Relaxed structures: Pm-3m ZrRu(110) on P42/mnm RuO2(110)

4 cells of ZrRu(110) on 3 of RuO2(110), with [001] along [1-10]; the film is strained by +1.4% and −2.9% in the plane and +0.0% along its normal. The learned potential PET-MAD placed the film on the substrate, for up to three pairs of terminations. DFT then relaxed up to 6 Å on each side of the interface, with the rest of the substrate held and the rest of the film rigid, and the same atoms of each slab alone.

The interface (48 O, 44 Ru and 20 Zr atoms), relaxed in r2SCAN+rVV10:
112
Lattice="0 6.3195 0 -9.3307 0 0 0 0 35.84" pbc="T T F"
O -6.225 0.005 6.664
O -3.115 0.005 6.664
O -0.004 0.005 6.664
Ru -7.778 0.001 7.756
Ru -4.668 0.001 7.756
Ru -1.557 0.001 7.756
O -7.775 1.961 7.788
O -4.664 1.961 7.788
O -1.554 1.961 7.788
O -7.773 4.363 7.787
O -4.663 4.363 7.787
O -1.553 4.363 7.787
Ru -9.329 3.162 7.932
Ru -6.218 3.162 7.932
Ru -3.108 3.162 7.932
O -9.329 0.001 9.046
O -6.219 0.001 9.046
O -3.109 0.001 9.046
O -6.222 3.159 9.802
O -3.111 3.159 9.802
O -0.001 3.159 9.802
Ru -9.329 0.002 10.986
Ru -6.219 0.002 10.986
Ru -3.109 0.002 10.986
O -7.774 1.221 11.001
O -4.664 1.221 11.001
O -1.554 1.221 11.001
Ru -7.776 3.16 11.016
Ru -4.666 3.16 11.016
Ru -1.555 3.16 11.016
O -7.774 5.1 11.002
O -4.664 5.1 11.002
O -1.553 5.1 11.002
O -6.221 3.16 12.235
O -3.11 3.16 12.235
O 0 3.16 12.235
O -6.221 0 12.936
O -3.11 0 12.936
O 0 0 12.936
O -4.665 1.926 14.147
Ru -6.22 3.159 14.118
Ru -3.11 3.159 14.119
Ru 0 3.159 14.119
O -4.665 4.392 14.144
Ru -7.79 -0.001 14.23
Ru -4.665 -0.001 14.207
Ru -1.541 -0.001 14.23
O -7.775 1.923 14.155
O -1.556 1.923 14.155
O -7.775 4.395 14.154
O -1.555 4.395 14.154
O -6.241 0.003 15.432
O -3.089 0.003 15.432
O -0.001 0 15.495
O -6.234 3.156 16.025
O -3.093 3.157 16.028
O 0 3.158 16.032
Ru -4.665 3.159 17.148
Ru -7.783 3.159 17.193
Ru -1.544 3.159 17.2
O -4.666 1.303 17.311
O -4.666 5.015 17.313
Ru -3.222 -0.001 17.526
Ru -6.111 6.319 17.525
O -7.725 1.232 17.622
O -1.606 1.233 17.627
O -7.726 5.086 17.622
O -1.606 5.086 17.627
Ru 0 -0.001 17.733
O -9.322 3.159 18.345
O -6.166 3.159 18.666
O -3.171 3.159 18.666
Zr -7.05 1.54 19.725
Zr -2.289 1.54 19.727
Zr -7.05 4.778 19.725
Zr -2.289 4.778 19.727
Ru -4.67 6.319 20.061
Ru -0.003 6.319 20.139
Ru -4.669 3.159 20.212
Ru -0.013 3.159 20.271
Zr -4.669 1.568 22.219
Zr -4.669 4.75 22.219
Zr -0.003 1.565 22.319
Ru -7.02 3.159 22.294
Ru -2.317 3.159 22.296
Zr -0.003 4.753 22.319
Ru -7.032 6.318 22.282
Ru -2.306 6.318 22.283
Zr -7.002 1.579 24.572
Zr -2.337 1.579 24.572
Ru -4.669 3.159 24.572
Ru -0.004 3.159 24.572
Zr -7.002 4.739 24.572
Zr -2.337 4.739 24.572
Ru -4.669 6.318 24.572
Ru -0.004 6.318 24.572
Zr -4.669 1.58 26.908
Zr -0.004 1.58 26.908
Ru -7.004 3.157 26.892
Ru -2.339 3.157 26.892
Zr -4.669 4.739 26.908
Zr -0.004 4.739 26.908
Ru -7.004 6.317 26.892
Ru -2.339 6.317 26.892
Ru -4.673 3.158 28.978
Ru -0.008 3.158 28.978
Ru -4.673 6.318 28.978
Ru -0.008 6.318 28.978
Zr -7.005 1.581 29.227
Zr -2.34 1.581 29.227
Zr -7.005 4.74 29.227
Zr -2.34 4.74 29.227

The strained slab of Pm-3m ZrRu(110) alone (20 Ru and 20 Zr atoms), relaxed in r2SCAN+rVV10:
40
Lattice="0 6.3195 0 -9.3307 0 0 0 0 22.4" pbc="T T F"
Zr -6.993 1.577 6.563
Zr -2.328 1.579 6.563
Zr -6.994 4.739 6.563
Zr -2.328 4.739 6.563
Ru -4.668 3.158 6.773
Ru -0.007 3.157 6.773
Ru -4.672 6.318 6.773
Ru -0.002 6.317 6.773
Zr -9.327 1.577 8.881
Zr -4.661 1.577 8.881
Ru -6.996 3.157 8.897
Ru -2.33 3.157 8.897
Zr -9.327 4.737 8.881
Zr -4.662 4.736 8.881
Ru -6.996 6.317 8.897
Ru -2.33 6.317 8.896
Zr -6.994 1.577 11.2
Zr -2.328 1.577 11.2
Ru -9.326 3.157 11.2
Ru -4.661 3.157 11.2
Zr -6.994 4.737 11.2
Zr -2.328 4.737 11.2
Ru -9.326 6.317 11.2
Ru -4.661 6.317 11.2
Zr -9.326 1.578 13.536
Zr -4.661 1.578 13.536
Ru -6.996 3.156 13.52
Ru -2.33 3.156 13.52
Zr -9.326 4.738 13.536
Zr -4.661 4.738 13.536
Ru -6.996 6.315 13.52
Ru -2.33 6.315 13.52
Ru -4.665 3.157 15.606
Ru 0 3.157 15.606
Ru -4.665 6.316 15.606
Ru 0 6.316 15.606
Zr -6.997 1.579 15.855
Zr -2.332 1.579 15.855
Zr -6.997 4.739 15.855
Zr -2.332 4.739 15.855
